Relaxed structures: Pm-3m ErMg(110) on Fm-3m Cu(110)

4 cells of ErMg(110) on 9 of Cu(110), with [001] along [1-10]; the film is strained by +1.0% and +1.0% in the plane and −0.4% along its normal. The learned potential PET-MAD placed the film on the substrate, for up to three pairs of terminations. DFT then relaxed up to 6 Å on each side of the interface, with the rest of the substrate held and the rest of the film rigid, and the same atoms of each slab alone.

The interface (90 Cu, 20 Er and 20 Mg atoms), relaxed in r2SCAN+rVV10:
130
Lattice="7.5718 0 0 0 10.7081 0 0 0 38.4" pbc="T T F"
Cu 1.266 1.783 7.219
Cu 3.789 1.783 7.219
Cu 6.313 1.783 7.219
Cu 1.266 5.352 7.219
Cu 3.789 5.352 7.219
Cu 6.313 5.352 7.219
Cu 1.266 8.921 7.219
Cu 3.789 8.921 7.219
Cu 6.313 8.921 7.219
Cu 0.004 3.568 8.354
Cu 2.528 3.568 8.354
Cu 5.052 3.568 8.354
Cu 0.004 7.137 8.354
Cu 2.528 7.137 8.354
Cu 5.052 7.137 8.354
Cu 0.004 10.706 8.354
Cu 2.528 10.706 8.354
Cu 5.052 10.706 8.354
Cu 1.267 1.785 9.652
Cu 3.791 1.785 9.652
Cu 6.315 1.785 9.652
Cu 1.267 5.354 9.652
Cu 3.791 5.354 9.652
Cu 6.315 5.354 9.652
Cu 1.267 8.924 9.652
Cu 3.791 8.924 9.652
Cu 6.315 8.924 9.652
Cu 0.001 0 10.887
Cu 2.525 0 10.887
Cu 5.049 0 10.887
Cu 0.001 3.569 10.887
Cu 2.525 3.569 10.887
Cu 5.049 3.569 10.887
Cu 0.001 7.139 10.887
Cu 2.525 7.139 10.887
Cu 5.049 7.139 10.887
Cu 1.262 1.785 12.125
Cu 3.786 1.785 12.125
Cu 6.31 1.785 12.125
Cu 1.262 5.354 12.125
Cu 3.786 5.354 12.125
Cu 6.31 5.354 12.125
Cu 1.262 8.924 12.125
Cu 3.786 8.924 12.125
Cu 6.31 8.924 12.125
Cu 2.518 0 13.389
Cu 5.051 0 13.391
Cu 7.57 0 13.409
Cu -0.001 3.529 13.379
Cu 2.526 3.539 13.383
Cu 5.044 3.538 13.382
Cu -0.001 7.179 13.378
Cu 2.526 7.17 13.383
Cu 5.044 7.171 13.382
Cu 1.264 5.354 14.557
Cu 3.785 5.354 14.644
Cu 6.306 5.354 14.551
Cu 1.257 1.731 14.697
Cu 3.782 1.724 14.664
Cu 6.309 1.731 14.699
Cu 1.258 8.978 14.696
Cu 3.783 8.985 14.664
Cu 6.309 8.978 14.699
Cu 2.539 3.505 15.85
Cu 5.024 3.503 15.847
Cu 7.569 3.53 15.848
Cu 2.539 7.205 15.85
Cu 5.024 7.206 15.847
Cu 7.569 7.179 15.845
Cu 2.515 0.001 15.974
Cu 5.05 0.001 15.979
Cu 7.566 0 16.044
Cu 1.365 5.356 16.906
Cu 6.196 5.355 16.893
Cu 3.775 5.354 17.133
Cu 3.784 1.805 17.244
Cu 3.784 8.905 17.245
Cu 1.224 1.818 17.331
Cu 6.338 1.823 17.346
Cu 1.224 8.89 17.331
Cu 6.337 8.885 17.347
Cu 2.46 3.644 18.33
Cu 5.098 3.668 18.323
Cu 7.562 4.037 18.261
Cu 7.561 6.681 18.256
Cu 5.095 7.041 18.323
Cu 2.461 7.064 18.331
Cu 2.545 0.001 18.457
Cu 5.021 0.002 18.467
Cu 0.002 0 18.635
Er 0.039 2.475 20.247
Mg 1.796 5.354 20.223
Mg 5.835 5.355 20.23
Er 3.815 2.307 20.257
Er 0.043 8.233 20.25
Er 3.815 8.404 20.258
Mg 1.751 0.002 20.84
Mg 5.884 0 20.835
Mg 1.921 2.655 22.992
Mg 5.716 2.657 22.988
Er 3.817 5.363 23.022
Mg 1.919 8.07 22.995
Mg 5.717 8.068 22.99
Er 0.032 5.361 23.074
Er 3.819 0.007 23.211
Er 0.031 0.01 23.306
Mg 1.925 0.008 25.737
Mg 5.711 0.008 25.737
Er 0.032 2.686 25.737
Er 3.818 2.686 25.737
Mg 1.925 5.362 25.737
Mg 5.711 5.362 25.737
Er 0.032 8.04 25.737
Er 3.818 8.04 25.737
Mg 1.925 2.685 28.373
Mg 5.711 2.685 28.373
Mg 1.925 8.04 28.373
Mg 5.711 8.04 28.373
Er 0.027 0.007 28.46
Er 3.813 0.007 28.46
Er 0.027 5.361 28.46
Er 3.813 5.361 28.46
Er 0.031 2.675 30.975
Er 3.817 2.675 30.975
Er 0.031 8.029 30.975
Er 3.817 8.029 30.975
Mg 1.924 5.353 31.135
Mg 5.709 5.353 31.135
Mg 1.924 10.707 31.135
Mg 5.709 10.707 31.135

The strained slab of Pm-3m ErMg(110) alone (20 Er and 20 Mg atoms), relaxed in r2SCAN+rVV10:
40
Lattice="7.5718 0 0 0 10.7081 0 0 0 24" pbc="T T F"
Mg 1.93 0.015 6.56
Mg 5.716 0.015 6.56
Mg 1.93 5.369 6.56
Mg 5.716 5.369 6.56
Er 0.037 2.692 6.898
Er 3.823 2.692 6.898
Er 0.037 8.046 6.898
Er 3.823 8.046 6.898
Er 0.037 0.016 9.238
Er 3.823 0.016 9.238
Er 0.037 5.37 9.238
Er 3.823 5.37 9.238
Mg 1.93 2.693 9.444
Mg 5.716 2.693 9.444
Mg 1.93 8.047 9.444
Mg 5.716 8.047 9.444
Mg 1.93 0.018 12.002
Mg 5.716 0.018 12.002
Er 0.037 2.695 12.002
Er 3.823 2.695 12.002
Mg 1.93 5.372 12.002
Mg 5.716 5.372 12.002
Er 0.037 8.049 12.002
Er 3.823 8.049 12.002
Mg 1.93 2.695 14.639
Mg 5.716 2.695 14.639
Mg 1.93 8.049 14.639
Mg 5.716 8.049 14.639
Er 0.033 0.017 14.726
Er 3.818 0.017 14.726
Er 0.033 5.371 14.726
Er 3.818 5.371 14.726
Er 0.036 2.684 17.241
Er 3.822 2.684 17.241
Er 0.036 8.038 17.241
Er 3.822 8.038 17.241
Mg 1.929 0.008 17.401
Mg 5.715 0.008 17.401
Mg 1.929 5.362 17.401
Mg 5.715 5.362 17.401
